Relaxed structures: amorphous SiO2/HfO2 with an oxide layer of 50% Be and 50% Ta

Each slab has the added oxide between SiO2 below and HfO2 above. Learned potentials melted, quenched and relaxed it. DFT then relaxed only its middle, for up to 12 steps.

A slab (Be4Hf24O110Si24Ta4), relaxed in r2SCAN:
166
Lattice="10.5 0 0 0 10.5 0 0 0 29" pbc="T T F"
O 7.008 1.477 5.436
O 7.602 4.289 5.47
O 7.91 9.407 5.522
O 3.692 1.853 5.637
O 3.615 4.779 5.737
O 8.846 6.849 5.695
O 2.352 7.379 5.812
O 5.194 10.15 5.841
O 0.074 8.82 6.045
O 2.514 9.981 6.139
Si 6.789 10.482 6.081
Si 7.038 2.917 6.206
Si 9.007 8.393 6.248
Si 7.943 5.652 6.342
Si 3.836 0.393 6.391
Si 3.943 3.288 6.391
Si 1.629 8.667 6.533
Si 2.973 6.073 6.56
O 5.534 3.272 6.747
O 6.534 6.389 6.654
O 1.665 5.462 7.311
O 8.116 2.613 7.372
O 2.869 3.189 7.621
O 4.109 6.675 7.566
O 8.678 5.124 7.706
O 6.96 10.434 7.702
O 8.649 8.45 7.846
O 0.127 3.354 7.925
O 3.984 0.674 7.996
Si 5.672 6.67 7.985
Si 1.584 4.051 8.089
Si 9.042 3.619 8.22
O 1.655 8.47 8.159
Si 7.398 9.168 8.622
O 6.181 8.06 8.681
O 5.913 5.393 8.954
Si 3.686 0.409 9.551
O 1.758 4.444 9.666
Si 1.943 8.323 9.742
O 8.636 3.562 9.776
O 3.061 9.453 9.96
O 7.878 9.757 10.036
O 2.739 1.535 10.127
Be 6.351 4.635 10.094
O 5.176 0.369 10.251
O 2.426 6.878 10.287
O 0.597 8.59 10.654
O 0.356 2.448 10.855
Si 2.257 5.368 10.881
Be 1.564 1.62 11.036
Si 9.383 2.915 11.09
Si 8.184 0.006 11.431
O 8.539 1.567 11.414
O 6.178 4.21 11.473
O 3.654 4.89 11.494
Si 5.328 0.091 11.823
Si 10.402 8.423 12.104
O 9.295 4.161 12.161
O 1.201 5.277 12.151
O 4.701 9.161 12.211
O 9.25 9.563 12.189
Si 5.061 5.013 12.305
O 5.525 6.595 12.261
O 6.853 0.008 12.357
O 1.818 0.88 12.454
O 9.804 6.926 12.458
O 4.594 1.335 12.562
Si 10.207 5.355 12.764
Si 5.123 7.892 13.108
Si 3.142 1.473 13.218
O 0.944 8.857 13.309
Be 1.49 10.323 13.602
O 2.847 2.894 13.838
O 4.876 4.566 13.845
O 3.784 7.546 13.952
O 6.391 8.326 14.062
O 3.161 0.174 14.316
O 9.986 5.056 14.425
Be 0.338 8.707 14.792
O 9.302 8.654 14.867
O 0.698 0.227 14.978
Ta 7.629 9.318 15.115
O 8.132 0.709 15.304
O 7.934 3.3 15.276
Hf 3.742 3.935 15.328
Si 9.372 3.973 15.504
O 5.134 2.245 15.643
O 2.211 5.361 15.694
O 10.478 2.809 15.823
Hf 3.289 7.253 15.764
O 5.919 0.008 15.865
O 1.241 8.038 15.874
Ta 3.976 0.45 16.075
O 4.767 5.855 16.139
Ta 6.936 1.912 16.25
O 2.681 2.036 16.199
Ta 0.91 1.291 16.453
O 4.15 8.966 16.456
O 7.41 8.531 16.788
O 9.413 4.724 16.995
Hf 0.764 5.82 17.051
O 2.228 10.369 17.177
O 10.204 0.203 17.627
O 4.049 3.894 17.555
O 6.952 3.519 17.71
O 9.987 7.357 17.739
O 2.248 7.13 17.846
O 4.616 0.598 17.9
O 7.285 0.859 17.863
Hf 5.5 5.302 17.895
Hf 0.83 8.899 17.902
Hf 5.869 9.369 17.888
O 5.244 7.396 18.191
O 1.348 4.679 18.454
O 1.802 1.964 18.765
Hf 8.559 4.125 18.938
O 7.269 5.806 18.87
Hf 8.718 0.323 19.135
Hf 3.095 0.505 19.224
Hf 2.909 3.65 19.163
Hf 8.513 7.416 19.153
Hf 3.542 7.566 19.278
O 7.362 9.159 19.289
O 2.062 9.135 19.435
O 9.263 2.26 19.518
O 4.217 5.555 19.592
O 9.862 9.114 19.622
O 9.612 5.684 19.714
O 4.567 9.306 19.669
O 4.212 2.167 19.792
O 3.211 0.435 21.311
O 8.46 0.418 21.31
O 3.211 3.929 21.304
O 8.46 3.919 21.305
O 3.21 7.437 21.308
O 8.46 7.422 21.308
O 0.49 0.428 21.506
O 5.74 0.426 21.503
O 0.49 3.926 21.506
O 5.739 3.926 21.5
O 0.488 7.431 21.508
O 5.739 7.429 21.502
Hf 4.624 2.177 21.789
Hf 9.876 2.175 21.792
Hf 4.628 5.678 21.786
Hf 9.878 5.675 21.791
Hf 4.623 9.178 21.793
Hf 9.874 9.178 21.795
Hf 1.96 0.431 22.898
Hf 7.209 0.421 22.895
Hf 1.965 3.929 22.892
Hf 7.213 3.921 22.89
Hf 1.962 7.432 22.894
Hf 7.211 7.422 22.893
O 0.815 2.18 23.322
O 3.258 2.184 23.266
O 6.064 2.174 23.317
O 8.505 2.17 23.263
O 0.82 5.68 23.317
O 3.261 5.681 23.258
O 6.067 5.675 23.314
O 8.509 5.666 23.263
O 0.813 9.183 23.323
O 3.256 9.182 23.268
O 6.062 9.174 23.321
O 8.505 9.167 23.269

A slab (Be4Hf24O110Si24Ta4), relaxed in r2SCAN:
166
Lattice="10.5 0 0 0 10.5 0 0 0 29" pbc="T T F"
O 0.666 5.363 5.316
O 9.705 2.914 5.398
O 2.442 7.147 5.685
O 10.183 0.298 5.825
O 4.953 0.424 5.756
O 7.594 1.298 5.836
O 0.193 8.203 5.922
O 2.316 9.972 5.922
Si 10.303 4.247 6.131
Si 0.956 6.766 6.139
Si 9.18 1.547 6.174
O 4.221 5.457 6.164
O 5.508 2.968 6.291
Si 6.073 1.426 6.438
O 6.653 5.391 6.429
O 4.506 8.368 6.384
Si 0.749 9.684 6.388
Si 3.874 9.891 6.459
O 9.153 5.271 6.59
Si 3.725 6.947 6.621
Si 5.353 4.503 6.808
Si 7.882 5.614 7.434
O 0.578 3.699 7.452
O 0.909 6.389 7.738
O 9.308 1.839 7.773
O 6.154 0.969 8.004
O 0.769 9.697 8.021
O 3.804 10.355 8.023
O 7.91 7.113 8.085
O 3.369 6.848 8.217
O 5.13 4.514 8.429
Si 10.492 2.656 8.548
O 7.689 4.542 8.656
O 1.204 1.643 8.926
Si 2.011 6.292 8.924
Si 4.909 0.551 8.973
Si 0.997 0.089 9.348
Si 6.316 4.756 9.511
O 4.401 1.928 9.649
O 2.236 4.848 9.676
Si 7.718 7.18 9.698
O 9.881 3.319 9.885
O 6.372 6.295 10.047
O 1.548 7.269 10.126
O 5.276 10.077 10.213
O 10.201 0.036 10.338
O 8.999 6.403 10.313
O 2.21 10.137 10.33
O 7.668 8.628 10.408
O 6.183 3.699 10.697
Si 4.977 2.658 10.983
Si 2.43 4.392 11.25
Si 10.03 3.391 11.504
O 3.721 3.5 11.511
Si 1.593 7.064 11.734
O 1.108 3.641 11.77
Si 5.276 10.446 11.809
Si 10.019 0.383 11.912
O 5.637 1.529 11.941
Si 9.176 6.23 11.916
Si 2.333 9.893 11.928
Si 7.75 8.788 12.047
O 9.629 1.938 12.128
O 2.597 5.812 12.082
O 9.154 4.609 12.155
O 0.121 6.807 12.276
O 2.255 8.362 12.362
O 3.772 10.377 12.424
O 6.338 9.449 12.518
O 8.92 9.847 12.469
O 8.085 7.269 12.588
O 1.012 0.12 12.668
O 3.024 4.025 14.107
O 1.449 6.627 14.506
O 4.597 6.938 14.493
Be 1.231 0.239 14.587
Ta 3.071 5.772 14.604
O 1.373 1.747 14.811
O 4.075 1.792 14.866
Be 2.807 2.729 14.995
O 1.333 9.462 15.31
O 4.922 9.606 15.493
O 6.833 1.468 15.852
O 9.496 7.517 15.889
Ta 5.095 0.878 16.022
O 6.857 7.765 16.001
Hf 0.81 7.693 16.117
Ta 5.092 7.77 16.178
O 9.64 1.046 16.342
O 9.951 3.877 16.285
O 3.163 5.923 16.439
Ta 0.541 2.431 16.465
O 2.386 3.249 16.465
Be 8.119 1.238 16.636
Be 8.233 7.551 16.789
O 4.223 1 17.712
O 5.264 6.567 17.726
O 0.845 6.102 17.761
O 4.087 8.704 17.772
O 8.014 6.172 17.878
O 8.433 8.67 17.939
O 1.091 0.926 17.953
O 1.038 8.796 18.004
O 7.999 0.8 18.105
O 4.569 3.883 18.145
Hf 2.629 4.681 18.088
O 0.835 3.507 18.248
O 7.903 3.608 18.172
Hf 9.633 4.835 18.32
Hf 9.697 10.224 18.347
Hf 2.725 10.128 18.424
Hf 6.334 4.936 18.493
O 2.857 6.349 19.385
Hf 4.656 7.597 19.54
Hf 7.859 2.149 19.646
Hf 4.536 2.285 19.599
Hf 1.033 7.391 19.558
Hf 8.004 7.592 19.601
O 9.77 1.099 19.841
O 6.109 1.202 19.82
Hf 1.019 2.179 19.751
O 9.773 6.358 19.756
O 2.806 1.053 19.862
O 2.684 3.625 19.982
O 6.309 6.279 19.952
O 6.254 8.781 20.004
O 2.775 8.873 20.025
O 9.798 8.927 20.043
O 6.23 3.661 20.102
O 9.714 3.665 20.066
O 0.998 2.496 21.726
O 4.5 2.493 21.722
O 7.999 2.497 21.721
O 1.006 7.746 21.708
O 4.5 7.745 21.719
O 8 7.747 21.712
O 1.006 5.021 21.911
O 4.503 5.021 21.912
O 8.003 5.024 21.909
O 1.004 10.276 21.905
O 4.505 10.272 21.918
O 8.002 10.274 21.912
Hf 2.754 3.905 22.205
Hf 6.253 3.907 22.2
Hf 9.752 3.909 22.206
Hf 2.752 9.158 22.197
Hf 6.254 9.159 22.202
Hf 9.753 9.162 22.191
Hf 1.002 1.241 23.306
Hf 4.504 1.244 23.307
Hf 8.003 1.246 23.305
Hf 1.006 6.498 23.294
Hf 4.505 6.492 23.302
Hf 8.004 6.497 23.297
O 2.749 0.095 23.726
O 6.256 0.096 23.733
O 9.755 0.098 23.723
O 2.753 2.538 23.681
O 6.251 2.538 23.676
O 9.746 2.542 23.683
O 2.755 5.347 23.727
O 6.254 5.346 23.725
O 9.755 5.352 23.725
O 2.748 7.79 23.672
O 6.256 7.787 23.674
O 9.754 7.792 23.662

A slab (Be4Hf24O110Si24Ta4), relaxed in r2SCAN:
166
Lattice="10.5 0 0 0 10.5 0 0 0 29" pbc="T T F"
O 9.567 7.525 5.246
O 6.724 8.22 5.225
O 1.742 6.793 5.702
O 4.538 7.1 5.746
Si 8.147 7.855 6.014
Si 0.199 6.823 6.224
Si 5.357 8.448 6.163
O 7.968 3.675 6.395
O 10.166 5.298 6.474
Si 3.17 6.574 6.474
O 4.016 9.436 6.505
O 6.979 1.038 6.687
O 5.403 3.307 6.675
O 3.407 5.007 6.726
O 8.493 9.266 6.796
O 7.877 6.436 6.859
Si 6.842 2.643 7.023
Si 8.683 5.002 7.08
O 6.141 8.973 7.52
Si 7.304 10.127 7.508
Si 4.506 4.257 7.641
O 0.11 7.643 7.626
O 3.148 7.397 7.879
Si 3.329 9.028 7.954
O 1.824 9.548 8.203
O 6.963 2.756 8.633
O 5.345 5.358 8.555
O 3.683 3.305 8.653
O 8.854 4.557 8.653
Si 0.592 8.653 8.79
O 7.638 0.006 9.034
O 9.391 1.949 9.28
O 4.172 9.455 9.269
O 10.077 9.801 9.273
Si 8.355 3.238 9.447
Si 9.021 0.397 9.751
O 0.831 7.725 10.066
Si 4.056 2.9 10.198
Si 5.163 5.426 10.167
O 4.335 1.34 10.368
O 3.659 5.818 10.592
Si 4.462 10.255 10.612
O 5.323 3.859 10.66
O 6.188 6.506 10.774
O 8.321 3.704 11.034
O 1.164 5.308 11.024
O 5.949 9.961 11.119
O 2.836 3.332 11.164
O 9.347 6.155 11.181
Si 0.385 6.711 11.235
O 8.586 0.169 11.313
Si 2.639 4.919 11.505
O 3.375 9.693 11.669
Si 8.726 4.938 12.045
Si 7.303 9.883 11.968
O 7.606 8.294 12.177
Si 6.678 6.959 12.258
O 0.657 7.418 12.622
O 7.455 5.628 12.811
O 2.874 5.242 13.035
O 5.417 7.307 13.223
Si 2.958 9.562 13.201
O 9.701 4.445 13.322
O 1.48 10.277 13.329
O 6.96 0.124 13.376
Be 1.468 7.346 13.869
O 2.933 8.077 13.874
O 4.116 10.387 14.039
O 9.239 10.101 14.278
Be 3.103 4.804 14.419
Si 0.335 10.06 14.457
Si 7.877 0.408 14.685
Si 10.143 4.93 14.802
O 2.651 3.379 14.883
O 0.884 6.056 14.906
O 8.11 1.938 15.046
Ta 4.736 7.309 15.018
O 0.679 8.562 15.002
O 5.584 2.06 15.252
Be 6.947 2.871 15.392
O 3.816 5.785 15.397
O 0.577 0.813 15.475
O 9.03 5.947 15.497
Ta 4.894 0.453 15.659
O 6.37 6.894 15.698
Ta 1.726 2.234 15.913
O 0.102 3.762 15.916
O 6.878 10.217 15.902
O 6.975 4.213 16.146
Be 7.471 5.813 16.168
O 3.165 1.056 16.285
Ta 10.437 7.292 16.313
O 4.221 8.827 16.262
O 9.242 8.597 16.819
O 1.262 7.933 17.6
O 5.137 0.268 17.785
O 1.739 2.711 17.775
O 7.609 6.021 17.791
O 10.075 6.115 17.878
O 5.051 2.914 17.982
O 1.846 5.196 18.012
O 8.743 0.401 18.097
O 4.95 5.441 18.113
Hf 7.038 9.653 18.056
O 8.657 3.385 18.233
Hf 0.033 4.08 18.151
Hf 6.731 4.203 18.151
Hf 3.496 9.331 18.174
O 1.603 10.362 18.24
Hf 3.46 4.104 18.479
Hf 10.25 9.382 18.547
O 5.497 8.41 18.68
O 8.206 8.454 19.125
Hf 1.481 6.635 19.433
O 3.19 7.786 19.392
Hf 5.16 1.537 19.53
Hf 8.683 6.571 19.451
Hf 1.675 1.368 19.607
Hf 8.643 1.746 19.592
O 0.067 2.627 19.625
Hf 5.038 6.72 19.597
O 3.324 2.617 19.848
O 6.826 2.731 19.761
O 3.523 0.069 19.93
O 6.822 0.195 19.872
O 10.479 7.895 19.863
O 10.383 5.233 20.034
O 10.36 0.194 20.102
O 3.369 5.367 20.082
O 6.849 5.572 20.052
O 1.629 1.285 21.689
O 5.141 1.286 21.686
O 8.634 1.292 21.686
O 1.638 6.534 21.681
O 5.133 6.537 21.683
O 8.633 6.54 21.68
O 1.635 4.005 21.877
O 5.134 4.007 21.873
O 8.634 4.012 21.881
O 1.632 9.257 21.878
O 5.133 9.259 21.882
O 8.633 9.262 21.877
Hf 3.384 5.123 22.164
Hf 6.883 5.126 22.163
Hf 10.385 5.124 22.163
Hf 3.383 10.371 22.169
Hf 6.883 10.377 22.17
Hf 10.383 10.377 22.17
Hf 1.633 2.538 23.271
Hf 5.135 2.54 23.268
Hf 8.634 2.539 23.272
Hf 1.632 7.785 23.267
Hf 5.133 7.786 23.27
Hf 8.632 7.79 23.265
O 3.386 1.243 23.638
O 6.888 1.245 23.646
O 10.381 1.244 23.646
O 3.384 6.491 23.639
O 6.882 6.494 23.638
O 10.386 6.493 23.635
O 3.384 3.685 23.694
O 6.881 3.688 23.692
O 10.385 3.687 23.695
O 3.38 8.933 23.697
O 6.884 8.935 23.695
O 10.382 8.934 23.694

A slab (Be4Hf24O110Si24Ta4), relaxed in r2SCAN:
166
Lattice="10.5 0 0 0 10.5 0 0 0 29" pbc="T T F"
O 8.241 4.316 5.37
O 5.349 4.508 5.503
O 0.232 5.026 5.489
O 10.277 2.437 5.892
O 2.716 5.594 5.903
O 0.695 7.567 5.96
Si 9.689 3.949 6.076
O 0.072 10.287 6.138
Si 6.854 4.629 6.185
O 8.18 1.117 6.332
Si 1.188 6.043 6.307
O 2.595 9.152 6.319
Si 3.985 4.705 6.428
O 5.634 1.477 6.552
Si 0.996 9.025 6.627
Si 9.772 1.103 6.69
O 3.477 3.138 6.667
O 6.851 6.189 6.695
O 5.046 8.304 7.131
Si 7.044 1.832 7.247
O 6.988 3.467 7.336
Si 4.295 1.884 7.364
Si 3.743 9.258 7.468
Si 5.669 6.847 7.634
O 3.729 0.395 7.682
O 9.613 4.097 7.703
O 4.532 5.652 7.679
O 0.929 5.877 7.918
O 0.747 9.041 8.237
O 9.845 1.242 8.342
O 7.288 1.22 8.743
O 4.702 2.615 8.749
Si 10.188 5.199 8.741
O 3.22 8.6 8.861
O 8.946 6.193 9.026
O 6.398 7.083 9.059
Si 8.673 1.349 9.509
Si 1.801 9.095 9.48
Si 7.795 6.891 9.919
O 2.068 0.128 10.03
O 0.211 4.556 10.133
O 8.757 2.819 10.156
Si 4.706 2.929 10.318
O 8.542 8.302 10.326
O 3.681 4.169 10.606
O 8.474 0.294 10.724
O 6.136 3.444 10.823
O 1.493 8.185 10.792
Si 9.917 3.474 11.045
O 4.171 1.53 11.059
O 7.41 5.962 11.189
Si 3.096 0.361 11.27
O 0.418 2.256 11.41
Si 9.004 9.424 11.413
O 3.318 6.659 11.721
O 3.636 9.384 11.712
Si 3.621 5.089 11.944
O 10.468 10.08 11.879
Si 2.639 8.084 11.986
O 9.198 4.165 12.33
Ta 6.837 4.506 12.348
Si 0.463 1.021 12.448
O 2.14 0.803 12.592
O 5.074 5.069 12.671
O 2.482 4.38 12.829
O 8.555 8.701 12.793
O 6.575 2.697 13.188
Be 10.066 5.031 13.345
O 10.079 6.526 13.429
O 2.137 8.21 13.52
O 10.245 1.493 13.802
Si 9.364 7.838 13.921
O 7.343 5.289 14.031
Be 2.891 1.016 14.053
Si 2.127 3.925 14.35
O 0.449 4.06 14.264
O 4.523 0.85 14.429
Ta 6.387 1.538 14.636
O 10.428 9.018 14.577
O 7.503 0.08 14.672
O 2.526 2.397 14.674
Si 1.583 8.905 14.898
O 2.333 10.352 15.104
O 8.418 7.709 15.248
O 7.897 2.73 15.322
Ta 9.77 2.668 15.328
O 2.857 4.963 15.32
Hf 7.469 5.366 16.001
Hf 8.748 9.651 16.031
O 9.736 1.001 16.333
O 9.272 4.501 16.304
O 1.634 8.077 16.263
O 5.734 1.708 16.446
Hf 3.778 0.903 16.464
O 5.72 4.471 16.534
O 0.667 3.002 16.65
Hf 3.76 5.329 17.03
O 4.559 7.063 17.042
O 3.711 2.863 17.247
Be 5.438 3.057 17.265
O 7.397 9.535 17.43
O 7.186 6.65 17.531
O 4.558 9.851 17.595
O 1.659 5.608 17.692
O 10.028 9.409 17.662
O 9.762 6.34 17.799
O 2.228 0.418 17.946
Ta 0.108 4.494 17.982
Hf 0.746 7.688 18.045
Hf 5.928 8.183 18.03
Hf 0.41 1.412 18.09
O 9.261 2.869 18.382
O 5.686 3.008 18.81
O 1.503 3.013 18.931
O 3.786 5.123 19.21
Hf 3.526 2.997 19.276
O 2.307 7.905 19.28
Hf 3.391 9.783 19.275
Hf 8.594 9.786 19.326
Hf 8.41 6.43 19.374
Hf 7.599 2.835 19.536
O 7.436 0.853 19.602
O 7.319 8.164 19.618
O 7.387 4.826 19.726
O 4.677 8.082 19.724
O 10.187 0.729 19.767
O 4.13 1.1 19.813
O 10.138 4.897 19.782
Be 3.44 6.737 19.805
O 9.975 8.052 19.797
O 3.527 2.891 21.433
O 8.777 2.885 21.433
O 3.526 6.386 21.432
O 8.776 6.388 21.432
O 3.525 9.885 21.431
O 8.775 9.887 21.434
O 0.807 2.886 21.629
O 6.055 2.886 21.63
O 0.804 6.382 21.629
O 6.055 6.388 21.628
O 0.802 9.885 21.629
O 6.056 9.887 21.629
Hf 4.943 1.136 21.913
Hf 10.191 1.136 21.915
Hf 4.941 4.637 21.916
Hf 10.191 4.633 21.916
Hf 4.941 8.137 21.915
Hf 10.19 8.133 21.915
Hf 2.279 2.885 23.019
Hf 7.529 2.886 23.02
Hf 2.279 6.383 23.019
Hf 7.527 6.386 23.018
Hf 2.277 9.884 23.016
Hf 7.529 9.886 23.02
O 1.134 1.136 23.442
O 3.575 1.137 23.384
O 6.383 1.135 23.444
O 8.826 1.139 23.391
O 1.132 4.634 23.445
O 3.575 4.639 23.391
O 6.382 4.638 23.443
O 8.823 4.637 23.387
O 1.134 8.134 23.439
O 3.576 8.136 23.39
O 6.384 8.138 23.442
O 8.826 8.136 23.391

A slab (Be4Hf24O110Si24Ta4), relaxed in r2SCAN:
166
Lattice="10.5 0 0 0 10.5 0 0 0 29" pbc="T T F"
O 6.974 1.133 5.44
O 4.211 0.313 5.621
O 9.504 0.503 5.63
O 8.792 3.213 5.63
O 1.548 0.157 5.664
Si 8.408 1.641 6.029
O 10.424 8.464 6.158
Si 5.689 0.572 6.291
Si 2.854 0.858 6.337
O 9.564 5.928 6.278
Si 0.152 10.073 6.324
O 3.076 2.492 6.412
Si 8.686 4.574 6.575
O 7.142 5.053 6.557
O 6.045 9.573 6.785
Si 9.586 7.378 7.055
O 4.683 4.481 7.174
O 8.088 7.968 7.154
O 5.433 1.809 7.327
Si 4.251 2.934 7.473
Si 5.97 5.375 7.621
O 8.391 1.663 7.664
O 5.741 6.997 7.7
Si 6.633 8.383 7.698
O 2.651 0.529 7.947
O 0.504 2.255 8.002
O 0.215 10.229 7.959
O 9.149 4.119 8.069
Si 9.465 2.589 8.466
Si 1.196 0.878 8.581
O 10.138 7.206 8.589
O 3.826 2.789 9.013
O 6.43 4.784 9.056
O 6.766 9.087 9.14
Si 10.364 6.54 10.039
O 9.112 2.373 10.052
Be 3.289 3.637 10.118
O 1.333 0.86 10.174
O 10.231 4.924 10.211
O 7.004 0.923 10.253
Si 6.752 9.868 10.537
Si 6.212 4.694 10.605
O 1.319 6.943 10.726
O 2.04 3.92 10.862
O 4.545 4.768 10.87
O 9.258 7.3 10.943
Si 7.814 2.086 10.992
O 6.809 3.339 11.146
O 2.754 9.456 11.339
O 5.345 9.766 11.299
Si 0.565 4.164 11.441
O 6.862 5.915 11.468
O 4.383 7.361 11.502
O 0.044 9.591 11.456
Si 1.445 10.415 11.494
O 7.895 9.378 11.568
Si 9.303 8.653 11.809
Si 4.147 8.932 11.944
Si 4.196 5.863 12.076
O 0.071 2.888 12.272
Si 1.427 6.567 12.319
O 8.036 1.727 12.565
O 0.377 5.387 12.562
O 2.796 5.796 12.788
O 1.603 0.722 12.865
Si 6.661 6.06 13.082
O 5.196 5.448 13.287
O 1.474 7.83 13.293
O 9.41 8.155 13.358
O 4.223 9.004 13.581
O 6.77 7.541 13.749
O 7.888 5.438 13.941
Hf 0.674 2.09 13.994
Si 7.874 2.057 14.138
O 9.265 2.764 14.667
O 6.866 3.196 14.74
O 1.547 3.677 14.696
Ta 8.592 7.184 14.737
Hf 2.76 7.951 14.783
O 7.669 0.682 14.935
O 9.944 5.828 15.149
O 10.353 0.27 15.191
Hf 5.791 8.958 15.321
O 7.86 8.853 15.46
O 2.221 1.12 15.601
O 4.593 7.429 15.559
Be 1.272 10.433 15.741
O 4.48 2.514 15.804
Hf 8.372 4.346 15.87
Be 5.841 3.416 15.964
O 2.196 6.485 15.97
O 4.578 10.375 16.012
Be 3.793 3.898 16.073
O 5.007 4.813 16.061
Hf 1 4.907 16.142
O 1.783 9.04 16.082
Si 3.69 1.187 16.301
Ta 8.869 0.006 16.419
O 7.919 6.372 16.48
O 9.951 3.76 17.026
O 2.653 4.005 17.103
O 6.991 3.614 17.227
O 6.143 8.202 17.277
O 9.329 8.835 17.325
O 7.163 0.629 17.431
Hf 5.041 6.357 17.39
O 9.811 1.122 17.622
O 0.219 6.352 17.634
O 3.439 1.468 17.926
Hf 1.735 7.742 17.891
Ta 7.854 7.768 18.162
O 3.553 7.205 18.258
O 6.632 6.134 18.69
O 1.799 9.546 18.702
Hf 10.023 2.672 18.856
O 4.664 4.588 18.871
Hf 3.025 3.399 18.966
Ta 6.707 0.528 19.218
O 1.107 4.134 19.16
Hf 6.666 4.052 19.21
O 7.594 9.343 19.195
O 8.779 4.315 19.291
O 5.014 10.181 19.397
Hf 3.073 0.143 19.5
Hf 10.345 5.728 19.459
O 1.704 1.792 19.749
O 8.272 1.832 19.714
O 5.479 2.218 19.652
O 8.774 7.069 19.683
O 1.348 7.044 19.794
O 6.776 3.448 21.382
O 3.265 3.451 21.379
O 10.272 3.45 21.382
O 3.268 8.698 21.374
O 6.776 8.698 21.376
O 10.271 8.699 21.375
O 3.267 0.921 21.574
O 6.773 0.921 21.571
O 10.269 0.922 21.576
O 3.271 6.17 21.575
O 6.769 6.169 21.57
O 10.268 6.169 21.575
Hf 1.518 2.037 21.866
Hf 5.019 2.035 21.858
Hf 8.521 2.039 21.863
Hf 1.518 7.285 21.856
Hf 5.021 7.285 21.859
Hf 8.52 7.287 21.857
Hf 3.268 4.699 22.966
Hf 6.769 4.701 22.965
Hf 10.268 4.7 22.968
Hf 3.268 9.946 22.961
Hf 6.771 9.95 22.961
Hf 10.269 9.947 22.962
O 1.521 3.403 23.342
O 5.016 3.404 23.33
O 8.524 3.404 23.34
O 1.522 8.65 23.331
O 5.02 8.653 23.329
O 8.522 8.653 23.332
O 1.518 0.592 23.392
O 5.02 0.594 23.384
O 8.519 0.596 23.39
O 1.518 5.846 23.389
O 5.021 5.847 23.392
O 8.515 5.848 23.389
